Relaxed structures from a DFT study of these cases:
- a 2-atom W cluster on α-cristobalite SiO2(101) with 4.9 NH2 per nm²
- a single W adatom on α-cristobalite SiO2(101) with 4.9 NH2 per nm²
- a 3-atom W cluster on α-cristobalite SiO2(101) with 4.9 NH2 per nm²
- a 4-atom W cluster on α-cristobalite SiO2(101) with 4.9 NH2 per nm²
- a 5-atom W cluster on α-cristobalite SiO2(101) with 4.9 NH2 per nm²
- a 6-atom W cluster on α-cristobalite SiO2(101) with 4.9 NH2 per nm²

They can include metastable forms and reference structures, such as a clean host or a free molecule. Learned potentials proposed many of the starting structures, and made any amorphous part.

A slab (H24N8O56Si32W2), relaxed in PBEsol with the first 40 atoms held:
122
Lattice="12.8567 0 0 -2.0524 12.6918 0 0 0 27.6" pbc="T T F"
H 7.08 2.814 2
H 3.353 5.987 2
H -0.375 9.16 2
H 8.755 12.333 2
H 1.73 0.184 2.474
H 10.859 3.357 2.474
H 7.132 6.53 2.474
H 3.405 9.703 2.474
O 5.86 1.102 3.332
O 2.133 4.275 3.332
O 11.262 7.448 3.332
O 7.535 10.621 3.332
Si 6.589 2.542 3.355
Si 2.862 5.715 3.355
Si -0.866 8.888 3.355
Si 8.264 12.061 3.355
Si 2.254 0.294 3.843
O 9.267 0.518 3.774
Si 11.383 3.467 3.843
O 5.539 3.691 3.774
Si 7.656 6.64 3.843
O 1.812 6.864 3.774
Si 3.929 9.813 3.843
O 10.941 10.037 3.774
O 0 2.816 3.898
O 9.129 5.989 3.898
O 5.402 9.162 3.898
O 1.675 12.335 3.898
Si 5.232 0.017 4.345
O 2.383 1.84 4.29
Si 1.505 3.19 4.345
O 11.512 5.013 4.29
Si 10.634 6.363 4.345
O 7.785 8.186 4.29
Si 6.907 9.536 4.345
O 4.058 11.359 4.29
O 7.806 2.578 4.414
O 4.078 5.75 4.414
O 0.351 8.923 4.414
O 9.48 12.096 4.414
Si 9.107 1.721 4.866
O 10.415 2.675 4.881
Si 5.377 4.885 4.856
O 6.681 5.849 4.883
Si 1.654 8.065 4.869
O 2.962 9.021 4.882
Si 10.783 11.239 4.867
O -0.766 12.195 4.88
O 5.261 0.692 5.809
O 1.547 3.835 5.827
O 10.677 6.998 5.833
O 6.876 10.134 5.862
O 5.165 4.248 6.334
O 8.919 1.176 6.387
O 1.484 7.524 6.395
O 10.593 10.695 6.383
Si 4.654 0.481 7.286
Si 0.941 3.635 7.311
O 9.228 5.398 7.341
Si 10.055 6.796 7.311
O 1.87 11.728 7.344
O 0.153 2.22 7.37
Si 6.349 9.969 7.387
O 5.562 8.552 7.532
O 3.601 1.664 7.621
O -0.075 4.857 7.621
O 9.072 8.034 7.643
O 5.329 11.188 7.747
Si 5.75 4.437 7.835
Si 9.492 1.388 7.899
Si 1.994 7.715 7.93
Si -1.697 10.888 7.899
O 7.223 3.792 7.994
O -0.211 10.259 8.034
O 10.951 0.714 8.056
O 3.462 7.047 8.143
O 5.894 6.021 8.156
O 5.887 0.593 8.332
O 9.632 2.947 8.328
O -1.583 12.445 8.343
O 2.142 3.689 8.402
Si 8.721 4.293 8.419
O 11.236 6.803 8.423
O 2.138 9.268 8.371
O 7.59 10.037 8.422
Si 1.31 10.668 8.446
Si 12.476 1.134 8.458
Si 5.017 7.346 8.455
Si 3.422 2.769 8.812
Si -0.304 5.935 8.824
Si 8.873 9.125 8.845
Si 5.107 12.399 8.811
O 8.475 0.64 8.933
O 4.751 3.715 8.899
O 0.982 6.931 8.932
O 10.186 10.088 8.92
N -0.127 1.801 10.015
N 8.898 4.973 9.98
N 1.583 11.377 9.983
H -0.325 2.806 10.131
H 8.634 5.962 10.094
H 1.28 12.354 10.115
N 5.239 7.659 10.173
N 3.132 1.979 10.302
N -0.577 5.13 10.31
N 8.539 8.336 10.326
H 3.608 11.793 10.446
N 4.653 11.815 10.399
H 2.125 1.891 10.505
H 11.281 5.05 10.542
H 6.163 7.333 10.493
H 12.368 1.279 10.814
H 8.582 4.43 10.783
H 4.536 7.182 10.752
H 1.372 10.822 10.813
H 9.344 8.142 10.926
H 7.793 8.802 10.909
W 5.245 9.754 10.937
H 3.645 2.291 11.125
H -0.035 5.416 11.123
H 5.027 12.354 11.188
W 6.101 9.773 12.831

A slab (H24N8O56Si32W2), relaxed in rev-vdW-DF2 with the first 40 atoms held:
122
Lattice="12.8567 0 0 -2.0524 12.6918 0 0 0 27.6" pbc="T T F"
H 7.08 2.814 2
H 3.353 5.987 2
H -0.375 9.16 2
H 8.755 12.333 2
H 1.73 0.184 2.474
H 10.859 3.357 2.474
H 7.132 6.53 2.474
H 3.405 9.703 2.474
O 5.86 1.102 3.332
O 2.133 4.275 3.332
O 11.262 7.448 3.332
O 7.535 10.621 3.332
Si 6.589 2.542 3.355
Si 2.862 5.715 3.355
Si -0.866 8.888 3.355
Si 8.264 12.061 3.355
Si 2.254 0.294 3.843
O 9.267 0.518 3.774
Si 11.383 3.467 3.843
O 5.539 3.691 3.774
Si 7.656 6.64 3.843
O 1.812 6.864 3.774
Si 3.929 9.813 3.843
O 10.941 10.037 3.774
O 0 2.816 3.898
O 9.129 5.989 3.898
O 5.402 9.162 3.898
O 1.675 12.335 3.898
Si 5.232 0.017 4.345
O 2.383 1.84 4.29
Si 1.505 3.19 4.345
O 11.512 5.013 4.29
Si 10.634 6.363 4.345
O 7.785 8.186 4.29
Si 6.907 9.536 4.345
O 4.058 11.359 4.29
O 7.806 2.578 4.414
O 4.078 5.75 4.414
O 0.351 8.923 4.414
O 9.48 12.096 4.414
Si 9.106 1.718 4.87
O 10.416 2.675 4.892
Si 5.375 4.883 4.861
O 6.683 5.848 4.893
Si 1.652 8.062 4.872
O 2.964 9.021 4.893
Si 10.781 11.236 4.871
O -0.765 12.195 4.89
O 5.258 0.698 5.813
O 1.547 3.844 5.83
O 10.685 7.008 5.834
O 6.882 10.146 5.863
O 5.156 4.231 6.334
O 8.91 1.146 6.382
O 1.468 7.491 6.387
O 10.578 10.666 6.378
Si 4.658 0.476 7.297
Si 0.953 3.631 7.32
O 9.262 5.376 7.336
Si 10.068 6.791 7.315
O 1.883 11.714 7.347
O 0.187 2.198 7.374
Si 6.36 9.966 7.391
O 5.59 8.536 7.529
O 3.599 1.651 7.657
O -0.086 4.835 7.652
O 9.063 8.014 7.655
Si 5.787 4.41 7.821
O 5.322 11.169 7.769
Si 9.527 1.348 7.879
O 7.259 3.742 7.935
Si 2.025 7.676 7.908
Si -1.668 10.844 7.882
O 10.986 0.655 7.995
O -0.184 10.191 7.969
O 5.958 5.999 8.137
O 3.495 6.986 8.07
O 5.898 0.588 8.345
O 9.685 2.912 8.3
O 2.196 9.236 8.334
O -1.526 12.406 8.319
Si 12.506 1.084 8.434
O 2.16 3.698 8.41
Si 8.751 4.248 8.392
O 11.25 6.811 8.432
Si 5.043 7.306 8.425
O 7.602 10.043 8.431
Si 1.328 10.617 8.42
Si 3.442 2.78 8.835
Si -0.291 5.937 8.845
Si 5.122 12.396 8.824
O 8.511 0.617 8.932
O 4.79 3.709 8.903
O 1.017 6.912 8.934
Si 8.881 9.118 8.854
O 10.215 10.062 8.921
N -0.149 1.722 10.013
N 8.885 4.902 9.971
N 1.547 11.288 9.982
H 8.595 5.876 10.11
H -0.369 2.714 10.158
N 5.192 7.604 10.161
H 1.198 12.236 10.159
N 8.551 8.337 10.343
N 3.18 2.036 10.354
N -0.545 5.169 10.355
N 4.704 11.845 10.44
H 6.098 7.271 10.518
H 2.193 1.922 10.605
H 11.33 5.074 10.628
H 3.677 11.898 10.559
H 4.464 7.115 10.696
H 12.366 1.168 10.797
H 8.588 4.331 10.76
H 1.407 10.691 10.797
H 9.36 8.109 10.925
H 7.82 8.79 10.935
W 5.172 9.715 10.976
H 0.036 5.435 11.145
H 3.733 2.338 11.152
H 5.159 12.36 11.2
W 5.96 9.681 12.916

A slab (H24N8O56Si32W3), relaxed in r2SCAN+rVV10 with the first 40 atoms held:
123
Lattice="12.8567 0 0 -2.0524 12.6918 0 0 0 27.6" pbc="T T F"
H 7.08 2.814 2
H 3.353 5.987 2
H -0.375 9.16 2
H 8.755 12.333 2
H 1.73 0.184 2.474
H 10.859 3.357 2.474
H 7.132 6.53 2.474
H 3.405 9.703 2.474
O 5.86 1.102 3.332
O 2.133 4.275 3.332
O 11.262 7.448 3.332
O 7.535 10.621 3.332
Si 6.589 2.542 3.355
Si 2.862 5.715 3.355
Si -0.866 8.888 3.355
Si 8.264 12.061 3.355
Si 2.254 0.294 3.843
O 9.267 0.518 3.774
Si 11.383 3.467 3.843
O 5.539 3.691 3.774
Si 7.656 6.64 3.843
O 1.812 6.864 3.774
Si 3.929 9.813 3.843
O 10.941 10.037 3.774
O 0 2.816 3.898
O 9.129 5.989 3.898
O 5.402 9.162 3.898
O 1.675 12.335 3.898
Si 5.232 0.017 4.345
O 2.383 1.84 4.29
Si 1.505 3.19 4.345
O 11.512 5.013 4.29
Si 10.634 6.363 4.345
O 7.785 8.186 4.29
Si 6.907 9.536 4.345
O 4.058 11.359 4.29
O 7.806 2.578 4.414
O 4.078 5.75 4.414
O 0.351 8.923 4.414
O 9.48 12.096 4.414
Si 5.376 4.895 4.838
Si 1.649 8.061 4.849
Si 10.78 11.239 4.848
Si 9.105 1.719 4.854
O 10.408 2.675 4.865
O 6.681 5.847 4.865
O 2.952 9.018 4.865
O -0.776 12.197 4.864
O 5.207 0.645 5.844
O 1.532 3.839 5.815
O 10.667 7.008 5.826
O 6.968 10.166 5.827
O 5.163 4.305 6.321
O 1.462 7.443 6.334
O 10.6 10.653 6.34
O 8.922 1.151 6.355
Si 1.008 3.571 7.309
O 9.435 5.259 7.323
Si 10.123 6.717 7.311
O 5.638 8.448 7.283
Si 6.374 9.888 7.297
Si 4.699 0.379 7.359
O 0.257 2.142 7.358
O 1.852 11.667 7.387
O -0.022 4.744 7.723
O 9.056 7.847 7.745
O 5.326 11.053 7.664
O 7.322 3.796 7.769
Si 5.852 4.448 7.773
Si 2.098 7.632 7.81
Si -1.661 10.791 7.838
O 11.021 0.643 7.91
Si 9.532 1.264 7.851
O 3.678 1.524 7.879
O 3.563 6.966 7.89
O -0.192 10.136 7.95
O 5.99 6.002 8.212
O 2.238 9.189 8.176
O 2.262 3.647 8.315
Si 8.792 4.178 8.344
Si 5.076 7.328 8.316
O -1.53 12.339 8.298
O 5.959 0.403 8.367
Si 12.531 1.024 8.377
O 9.646 2.803 8.353
O 11.338 6.798 8.374
O 7.57 9.923 8.39
Si 1.33 10.511 8.394
Si 3.544 2.825 8.838
O 4.927 3.646 8.813
Si -0.246 5.911 8.819
Si 8.871 9.056 8.808
O 10.179 10.011 8.825
Si 5.184 12.201 8.81
O 8.571 0.433 8.853
O 1.077 6.891 8.856
N 8.824 4.846 9.916
N 5.26 7.93 9.946
N -0.139 1.641 9.958
H 8.294 5.702 10.04
H 5.008 8.919 10.033
N 1.566 10.959 10.018
H 12.361 2.571 10.142
H 6.254 7.869 10.199
N 8.536 8.374 10.346
N 4.962 11.476 10.33
N -0.532 5.397 10.405
H 1.002 11.69 10.426
N 3.236 2.567 10.525
H 4.006 11.265 10.597
H 12.501 1.037 10.738
H 2.325 2.15 10.714
H 8.605 4.222 10.681
H 11.371 5.331 10.739
H 9.268 7.793 10.736
H 1.678 10.186 10.674
H 0.13 4.829 10.939
H 3.955 2.075 11.047
H 8.245 9.028 11.061
H 5.489 11.807 11.123
W 1.798 6.792 11.189
W 3.032 4.863 11.508
W 3.986 6.976 11.636

A slab (H24N8O56Si32W3), relaxed in r2SCAN+rVV10 with the first 40 atoms held:
123
Lattice="12.8567 0 0 -2.0524 12.6918 0 0 0 27.6" pbc="T T F"
H 7.08 2.814 2
H 3.353 5.987 2
H -0.375 9.16 2
H 8.755 12.333 2
H 1.73 0.184 2.474
H 10.859 3.357 2.474
H 7.132 6.53 2.474
H 3.405 9.703 2.474
O 5.86 1.102 3.332
O 2.133 4.275 3.332
O 11.262 7.448 3.332
O 7.535 10.621 3.332
Si 6.589 2.542 3.355
Si 2.862 5.715 3.355
Si -0.866 8.888 3.355
Si 8.264 12.061 3.355
Si 2.254 0.294 3.843
O 9.267 0.518 3.774
Si 11.383 3.467 3.843
O 5.539 3.691 3.774
Si 7.656 6.64 3.843
O 1.812 6.864 3.774
Si 3.929 9.813 3.843
O 10.941 10.037 3.774
O 0 2.816 3.898
O 9.129 5.989 3.898
O 5.402 9.162 3.898
O 1.675 12.335 3.898
Si 5.232 0.017 4.345
O 2.383 1.84 4.29
Si 1.505 3.19 4.345
O 11.512 5.013 4.29
Si 10.634 6.363 4.345
O 7.785 8.186 4.29
Si 6.907 9.536 4.345
O 4.058 11.359 4.29
O 7.806 2.578 4.414
O 4.078 5.75 4.414
O 0.351 8.923 4.414
O 9.48 12.096 4.414
Si 9.102 1.72 4.85
Si 1.652 8.065 4.841
Si 10.779 11.241 4.845
O 10.409 2.672 4.866
Si 5.376 4.892 4.851
O 6.681 5.846 4.865
O 2.953 9.02 4.863
O -0.774 12.194 4.864
O 5.276 0.652 5.831
O 1.521 3.804 5.838
O 10.662 6.981 5.839
O 6.954 10.148 5.84
O 8.881 1.152 6.342
O 5.163 4.326 6.348
O 1.463 7.448 6.317
O 10.573 10.665 6.335
Si 4.654 0.401 7.297
O 0.131 2.149 7.346
Si 0.941 3.547 7.318
O 9.276 5.305 7.313
Si 10.043 6.725 7.304
O 5.558 8.475 7.305
Si 6.332 9.898 7.304
O 1.776 11.7 7.256
O 5.296 11.082 7.65
O 3.655 1.609 7.672
O -0.082 4.744 7.702
O 9.032 7.917 7.69
Si 2.051 7.695 7.803
Si -1.737 10.825 7.845
O 10.912 0.634 7.942
Si 9.442 1.298 7.851
O 7.213 3.805 7.941
Si 5.746 4.465 7.851
O 3.498 7.01 7.957
O -0.269 10.17 7.984
O 2.183 9.276 8.083
O 9.586 2.845 8.313
O 5.877 6.021 8.3
Si 1.258 10.577 8.301
O -1.601 12.374 8.297
O 5.815 0.325 8.422
Si 12.423 1.037 8.381
O 2.133 3.576 8.401
Si 8.722 4.216 8.382
O 11.221 6.737 8.418
Si 5.013 7.383 8.368
O 7.489 9.889 8.438
O 8.427 0.531 8.845
Si 3.455 2.734 8.834
Si -0.294 5.928 8.775
O 0.982 6.945 8.777
Si 8.828 9.063 8.823
O 10.103 10.059 8.827
Si 5.116 12.198 8.823
O 4.756 3.698 8.867
N 8.9 4.885 9.938
N 1.37 11.226 9.926
N -0.268 1.649 9.968
N 5.181 8.023 9.987
H 5.44 9.011 10.014
H 2.069 11.964 10.019
H 8.599 5.845 10.08
H 12.102 2.516 10.162
H 0.483 11.665 10.176
N 5.032 11.442 10.332
N 3.242 2.034 10.363
N -0.364 5.453 10.423
N 8.618 8.345 10.361
H 5.91 7.515 10.488
H 4.255 10.833 10.617
H 12.417 1.002 10.726
H 2.285 1.89 10.658
H 8.627 4.325 10.733
H 0.27 4.733 10.75
H 11.57 5.334 10.824
H 9.486 8.13 10.843
H 8.031 8.86 11.005
H 3.806 2.364 11.131
W 1.181 7.484 11.137
H 5.423 11.893 11.145
W 3.343 8.084 11.549
W 1.68 9.655 11.634

A slab (H24N8O56Si32W3), relaxed in r2SCAN+rVV10 with the first 40 atoms held:
123
Lattice="12.8567 0 0 -2.0524 12.6918 0 0 0 27.6" pbc="T T F"
H 7.08 2.814 2
H 3.353 5.987 2
H -0.375 9.16 2
H 8.755 12.333 2
H 1.73 0.184 2.474
H 10.859 3.357 2.474
H 7.132 6.53 2.474
H 3.405 9.703 2.474
O 5.86 1.102 3.332
O 2.133 4.275 3.332
O 11.262 7.448 3.332
O 7.535 10.621 3.332
Si 6.589 2.542 3.355
Si 2.862 5.715 3.355
Si -0.866 8.888 3.355
Si 8.264 12.061 3.355
Si 2.254 0.294 3.843
O 9.267 0.518 3.774
Si 11.383 3.467 3.843
O 5.539 3.691 3.774
Si 7.656 6.64 3.843
O 1.812 6.864 3.774
Si 3.929 9.813 3.843
O 10.941 10.037 3.774
O 0 2.816 3.898
O 9.129 5.989 3.898
O 5.402 9.162 3.898
O 1.675 12.335 3.898
Si 5.232 0.017 4.345
O 2.383 1.84 4.29
Si 1.505 3.19 4.345
O 11.512 5.013 4.29
Si 10.634 6.363 4.345
O 7.785 8.186 4.29
Si 6.907 9.536 4.345
O 4.058 11.359 4.29
O 7.806 2.578 4.414
O 4.078 5.75 4.414
O 0.351 8.923 4.414
O 9.48 12.096 4.414
Si 9.104 1.721 4.848
Si 1.647 8.068 4.838
O 10.409 2.674 4.867
Si 5.378 4.892 4.855
O 6.681 5.848 4.866
O 2.954 9.018 4.867
Si 10.781 11.237 4.852
O -0.774 12.196 4.864
O 5.279 0.646 5.829
O 1.488 3.814 5.842
O 10.674 7.008 5.815
O 6.941 10.149 5.843
O 8.897 1.15 6.343
O 1.413 7.481 6.32
O 10.608 10.648 6.343
O 5.199 4.319 6.357
Si 4.681 0.366 7.297
Si 0.951 3.527 7.338
O 9.367 5.3 7.319
Si 10.088 6.747 7.288
O 5.623 8.429 7.319
Si 6.376 9.858 7.327
O 1.896 11.611 7.284
O 0.181 2.108 7.353
O 3.63 1.529 7.667
O 9.045 7.912 7.657
O 5.327 11.024 7.729
Si 9.486 1.289 7.843
O -0.097 4.67 7.818
O 3.537 6.942 7.795
Si 2.076 7.611 7.784
O 10.953 0.623 7.929
Si 5.786 4.44 7.863
Si -1.686 10.786 7.856
O 7.273 3.823 7.959
O -0.198 10.16 7.97
O 2.222 9.164 8.231
O 9.628 2.832 8.314
O 11.326 6.809 8.331
Si 1.328 10.506 8.329
O -1.558 12.339 8.293
O 5.88 0.402 8.385
Si 12.467 0.996 8.387
O 2.187 3.563 8.376
Si 8.792 4.223 8.386
O 5.882 5.981 8.353
Si 5.01 7.344 8.354
O 7.553 9.889 8.43
O 8.475 0.506 8.834
Si 3.477 2.68 8.81
O 4.808 3.606 8.849
Si -0.249 5.952 8.794
O 1.119 6.805 8.803
Si 8.873 9.03 8.834
O 10.169 9.998 8.83
Si 5.13 12.22 8.799
N 9.017 4.896 9.938
N 5.024 7.996 9.933
N -0.215 1.576 9.985
N 1.546 11.137 9.951
H 8.799 5.883 10.068
H 4.377 8.76 10.099
H 2.558 11.269 10.105
H 1.125 12.061 10.08
N 3.231 1.97 10.335
H 12.084 2.377 10.252
N 8.687 8.29 10.346
N 4.778 11.516 10.322
N -0.562 5.63 10.471
H 2.266 1.855 10.623
H 11.347 5.288 10.634
H 5.401 10.772 10.614
H 12.598 0.875 10.715
H 8.7 4.372 10.741
H 4.922 7.333 10.691
H 7.788 8.338 10.803
H 0.108 5.043 10.958
H 9.463 8.381 11.005
H 3.811 2.24 11.114
H 4.65 12.147 11.102
W -0.285 7.878 11.492
W 0.96 9.837 11.725
W -1.162 9.706 12.511

A slab (H24N8O56Si32W3), relaxed in r2SCAN+rVV10 with the first 40 atoms held:
123
Lattice="12.8567 0 0 -2.0524 12.6918 0 0 0 27.6" pbc="T T F"
H 7.08 2.814 2
H 3.353 5.987 2
H -0.375 9.16 2
H 8.755 12.333 2
H 1.73 0.184 2.474
H 10.859 3.357 2.474
H 7.132 6.53 2.474
H 3.405 9.703 2.474
O 5.86 1.102 3.332
O 2.133 4.275 3.332
O 11.262 7.448 3.332
O 7.535 10.621 3.332
Si 6.589 2.542 3.355
Si 2.862 5.715 3.355
Si -0.866 8.888 3.355
Si 8.264 12.061 3.355
Si 2.254 0.294 3.843
O 9.267 0.518 3.774
Si 11.383 3.467 3.843
O 5.539 3.691 3.774
Si 7.656 6.64 3.843
O 1.812 6.864 3.774
Si 3.929 9.813 3.843
O 10.941 10.037 3.774
O 0 2.816 3.898
O 9.129 5.989 3.898
O 5.402 9.162 3.898
O 1.675 12.335 3.898
Si 5.232 0.017 4.345
O 2.383 1.84 4.29
Si 1.505 3.19 4.345
O 11.512 5.013 4.29
Si 10.634 6.363 4.345
O 7.785 8.186 4.29
Si 6.907 9.536 4.345
O 4.058 11.359 4.29
O 7.806 2.578 4.414
O 4.078 5.75 4.414
O 0.351 8.923 4.414
O 9.48 12.096 4.414
Si 9.106 1.724 4.84
Si 10.772 11.239 4.846
O 10.41 2.675 4.867
Si 5.375 4.891 4.855
O 6.679 5.847 4.865
Si 1.649 8.063 4.854
O 2.952 9.023 4.867
O -0.77 12.182 4.87
O 5.299 0.609 5.849
O 1.553 3.823 5.826
O 10.678 7.009 5.821
O 6.938 10.151 5.839
O 8.911 1.147 6.333
O 5.176 4.303 6.345
O 10.496 10.684 6.338
O 1.447 7.5 6.355
Si 4.698 0.412 7.33
O 0.212 2.153 7.331
Si 0.972 3.583 7.311
O 9.268 5.37 7.3
Si 10.079 6.767 7.297
Si 6.364 9.89 7.32
O 5.56 8.495 7.361
O 1.846 11.693 7.382
O 3.713 1.63 7.662
O -0.068 4.768 7.657
O 9.071 7.975 7.657
O 5.354 11.101 7.702
Si 9.527 1.366 7.811
Si 5.763 4.462 7.848
O -0.286 10.152 7.821
Si 11.102 10.832 7.824
O 10.977 0.676 7.931
O 7.239 3.809 7.941
Si 2.012 7.652 7.866
O 3.492 7.033 7.974
O 9.652 2.916 8.231
O 5.892 6.022 8.261
O 2.096 9.221 8.3
Si 1.193 10.553 8.313
O -1.582 12.369 8.299
O 5.885 0.38 8.449
Si 12.491 1.072 8.386
O 2.169 3.61 8.393
Si 8.746 4.259 8.356
O 11.27 6.758 8.385
Si 5.017 7.377 8.412
O 7.549 9.938 8.416
O 8.507 0.624 8.829
Si 3.466 2.743 8.839
Si -0.277 5.896 8.812
Si 8.864 9.078 8.83
Si 5.214 12.297 8.769
O 4.784 3.693 8.876
O 1.022 6.866 8.867
O 10.164 10.05 8.882
N -0.197 1.719 9.946
N 8.94 4.897 9.923
N 1.119 11.22 9.934
H 0.739 12.17 9.946
N 5.224 7.935 10.013
H -0.364 2.711 10.091
H 8.731 5.88 10.07
N 3.149 2.03 10.327
N -0.515 5.169 10.33
N 8.614 8.359 10.347
H 4.529 8.577 10.409
H 5.649 10.7 10.414
N 5.128 11.573 10.366
H 11.376 5.076 10.622
H 0.571 10.657 10.583
H 12.357 1.186 10.748
H 2.201 1.986 10.669
H 8.617 4.352 10.71
H 5.342 7.195 10.695
H 7.66 8.327 10.683
H 3.831 1.666 10.982
H 0.08 5.441 11.097
H 9.273 8.504 11.094
W 3.036 11.23 11.108
H 5.485 12.18 11.1
W 2.947 9.761 12.818
W 2.765 12.055 13.187

A slab (H24N8O56Si32W3, net moment 2 μB), relaxed in r2SCAN+rVV10 with the first 40 atoms held:
123
Lattice="12.8567 0 0 -2.0524 12.6918 0 0 0 27.6" pbc="T T F"
H 7.08 2.814 2
H 3.353 5.987 2
H -0.375 9.16 2
H 8.755 12.333 2
H 1.73 0.184 2.474
H 10.859 3.357 2.474
H 7.132 6.53 2.474
H 3.405 9.703 2.474
O 5.86 1.102 3.332
O 2.133 4.275 3.332
O 11.262 7.448 3.332
O 7.535 10.621 3.332
Si 6.589 2.542 3.355
Si 2.862 5.715 3.355
Si -0.866 8.888 3.355
Si 8.264 12.061 3.355
Si 2.254 0.294 3.843
O 9.267 0.518 3.774
Si 11.383 3.467 3.843
O 5.539 3.691 3.774
Si 7.656 6.64 3.843
O 1.812 6.864 3.774
Si 3.929 9.813 3.843
O 10.941 10.037 3.774
O 0 2.816 3.898
O 9.129 5.989 3.898
O 5.402 9.162 3.898
O 1.675 12.335 3.898
Si 5.232 0.017 4.345
O 2.383 1.84 4.29
Si 1.505 3.19 4.345
O 11.512 5.013 4.29
Si 10.634 6.363 4.345
O 7.785 8.186 4.29
Si 6.907 9.536 4.345
O 4.058 11.359 4.29
O 7.806 2.578 4.414
O 4.078 5.75 4.414
O 0.351 8.923 4.414
O 9.48 12.096 4.414
Si 9.102 1.72 4.849
Si 1.651 8.065 4.841
Si 10.779 11.241 4.845
O 10.409 2.672 4.866
Si 5.376 4.893 4.852
O 6.681 5.845 4.865
O 2.953 9.02 4.864
O -0.774 12.194 4.865
O 5.276 0.645 5.834
O 1.522 3.805 5.838
O 10.659 6.981 5.84
O 6.956 10.157 5.835
O 8.882 1.15 6.341
O 1.457 7.446 6.316
O 10.575 10.661 6.335
O 5.164 4.332 6.351
Si 4.658 0.393 7.302
O 0.144 2.138 7.341
Si 0.947 3.541 7.318
O 9.29 5.293 7.314
Si 10.051 6.717 7.309
O 5.576 8.462 7.282
Si 6.334 9.893 7.297
O 1.779 11.692 7.267
O 3.662 1.603 7.676
O -0.083 4.73 7.707
O 9.033 7.9 7.704
O 5.289 11.067 7.652
Si 9.448 1.288 7.848
Si 2.054 7.686 7.799
Si -1.734 10.816 7.846
O 10.921 0.629 7.932
O 7.217 3.806 7.931
Si 5.749 4.468 7.853
O 3.506 7.009 7.936
O -0.266 10.159 7.984
O 2.185 9.265 8.085
O 9.587 2.835 8.316
O 5.882 6.022 8.309
Si 1.26 10.566 8.307
O -1.598 12.365 8.3
O 5.821 0.315 8.426
Si 12.43 1.03 8.377
O 2.141 3.572 8.397
Si 8.726 4.207 8.381
O 11.235 6.735 8.416
Si 5.016 7.385 8.355
O 7.497 9.893 8.424
O 8.438 0.512 8.839
Si 3.463 2.731 8.836
Si -0.285 5.918 8.778
O 0.999 6.924 8.778
Si 8.825 9.059 8.823
O 10.105 10.049 8.827
Si 5.12 12.186 8.826
O 4.763 3.695 8.867
N 8.9 4.872 9.941
N 1.369 11.201 9.937
N -0.265 1.645 9.964
N 5.17 8.052 9.965
H 5.353 9.058 9.978
H 2.033 11.971 10.033
H 8.56 5.818 10.086
H 12.119 2.519 10.154
H 0.465 11.591 10.207
N 5.046 11.44 10.339
N 3.255 2.028 10.365
N -0.367 5.446 10.426
H 5.959 7.613 10.443
N 8.586 8.354 10.364
H 12.412 1.003 10.724
H 2.297 1.87 10.651
H 8.64 4.298 10.73
H 4.254 10.869 10.661
H 0.274 4.737 10.765
H 11.566 5.325 10.822
H 9.44 8.078 10.837
H 8.047 8.916 11.012
H 3.795 2.394 11.135
H 5.49 11.877 11.132
W 1.235 7.435 11.156
W 3.387 8.036 11.571
W 1.737 9.613 11.635
